Relaxed structures from a DFT study of an O vacancy holding one H in amorphous In-Ga-Zn oxide (In:Ga:Zn = 1:1:2)

They can include metastable forms and reference structures, such as a clean host or a free molecule. Learned potentials proposed many of the starting structures, and made any amorphous part.

A periodic cell (Ga18HIn18O89Zn36, charge +1), relaxed in HSE06:
162
Lattice="12.801 0 0 0 12.801 0 0 0 12.801" pbc="T T T"
O 10.578 6.247 0.07
In 4.194 8.796 0.131
O 2.396 3.252 0.206
Zn 1.442 7.301 0.224
O 8.744 11.584 0.342
O 8.831 2.092 0.389
O 3.53 0.424 0.474
O 6.051 2.512 0.46
Zn 3.553 4.905 0.493
O 10.326 8.93 0.552
O 5.538 10.368 0.689
Zn 4.169 2.21 0.811
O 2.236 9.181 0.768
O 7.539 4.947 0.865
Zn 0.668 2.397 0.973
O 11.25 0.343 1.18
Zn 11.776 5.195 1.176
Ga 7.606 3.153 1.339
O 0.254 11.017 1.288
O 11.901 3.38 1.485
O 0.461 6.402 1.554
Zn 9.623 7.358 1.59
O 7.703 7.737 1.72
Zn 11.45 9.91 1.676
In 10.378 2.05 1.937
O 4.9 7.98 1.992
O 1.101 0.861 2.074
O 4.648 4.719 2.094
Ga 2.847 0.359 2.175
Zn 9.083 11.441 2.182
In 6.333 6.134 2.281
Zn 6.288 9.63 2.299
Ga 12.45 12.551 2.516
In 1.579 10.047 2.646
O 8.902 3.305 2.725
O 3.813 1.867 2.776
O 3.178 11.473 2.846
O 10.731 6.308 2.851
O 8.956 0.462 2.958
H 8.021 0.712 3.114
Ga 12.473 7.008 3.09
O 12.552 8.876 3.053
O 10.843 11.253 3.094
O 7.779 10.434 3.194
Ga 4.28 3.525 3.47
O 11.528 1.16 3.67
Ga 4.32 8.156 3.74
O 7.641 5.54 3.932
Ga 6.097 1.085 3.973
In 9.663 4.803 4.024
O 0.54 11.572 4.005
O 5.128 6.615 4.211
O 2.703 9.007 4.163
O 5.288 9.704 4.233
O 5.793 2.946 4.36
Ga 3.833 10.785 4.437
O 11.625 3.981 4.63
O 0.477 6.501 4.63
In 10.101 0.043 4.684
In 11.841 10.157 4.692
O 3.224 4.173 4.849
O 9.919 9.191 4.837
Ga 8.123 9.783 4.791
Ga 12.287 2.305 4.889
O 1.228 1.751 5.144
Zn 6.777 6.682 5.238
Zn 7.005 4.004 5.314
Zn 1.385 12.584 5.52
O 5.89 0.214 5.735
Zn 4.251 5.574 5.719
O 3.142 11.764 5.746
O 8.82 3.735 5.842
O 10.217 6.203 5.755
In 1.537 7.791 5.835
O 7.705 8.22 5.809
O 8.726 0.706 6.03
Ga 2.326 2.999 5.95
Ga 9.6 7.854 6.03
O 10.979 11.562 6.048
In 12.311 5.321 6.093
O 0.194 9.284 6.16
O 3.379 7.144 6.373
O 7.912 10.723 6.444
O 11.446 1.704 6.453
O 6.065 5.365 6.551
Zn 4.216 0.259 6.69
Ga 7.341 12.561 6.728
Zn 9.573 2.249 6.87
O 3.527 2.114 6.989
O 1.096 3.966 6.952
Zn 9.477 4.995 7.15
Zn 9.818 10.537 7.268
O 0.403 6.702 7.45
Zn 6.836 9.34 7.415
Zn 11.757 0.021 7.528
O 0.864 12.269 7.505
Zn 0.891 10.377 7.586
O 10.069 8.565 7.664
O 11.24 4.439 7.759
Zn 12.491 2.881 7.909
Zn 3.77 7.933 8.036
Zn 11.918 7.91 8.226
Zn 6.619 6.054 8.267
O 2.455 9.463 8.309
O 5.138 9.404 8.372
O 7.429 12.554 8.541
Zn 1.481 5.197 8.554
O 4.277 12.722 8.582
O 8.467 5.514 8.658
O 7.311 8.014 8.738
O 10.487 11.637 8.737
O 9.454 2.151 8.826
In 3.813 2.198 8.995
O 12.367 1.294 9.052
O 12.667 9.505 9.102
Zn 9.114 0.232 9.325
O 2.552 6.718 9.301
In 3.75 10.815 9.332
Zn 1.154 0.133 9.409
Zn 8.611 3.719 9.525
Zn 11.452 5.135 9.632
O 5.237 6.404 9.615
In 9.137 7.567 9.554
O 2.972 4.08 9.664
Zn 5.998 0.181 9.787
O 0.263 4.085 9.796
O 11.13 6.971 9.861
Ga 11.324 10.48 9.931
In 1.686 8.45 10.007
O 5.531 2.092 10.084
In 5.801 8.496 10.204
O 2.446 1.331 10.305
In 11.145 2.249 10.46
Ga 3.664 5.666 10.491
O 10.076 9.286 10.588
O 1.987 11.453 10.634
O 10.228 4.066 10.783
O 3.651 9.061 10.831
O 4.896 11.635 10.917
O 7.438 4.1 11.002
O 10.001 0.569 11.101
In 1.558 3.073 11.074
Zn 6.355 5.84 11.32
O 8.179 6.861 11.332
O 7.247 9.72 11.399
O 12.073 11.265 11.386
O 7.082 0.037 11.538
Ga 5.965 3.115 11.511
Zn 3.306 12.726 11.507
O 4.818 4.59 11.698
O 0.421 8.399 11.679
Zn 11.242 7.833 11.759
O 12.719 1.885 11.864
In 9.025 5.104 12.149
O 2.85 6.302 12.137
O 5.643 7.534 12.098
Zn 9.211 10.084 12.09
Ga 6.317 11.238 12.08
Zn 11.754 0.134 12.201
In 0.997 10.436 12.216
Ga 8.636 0.467 12.367
Zn 7.395 8.147 12.687
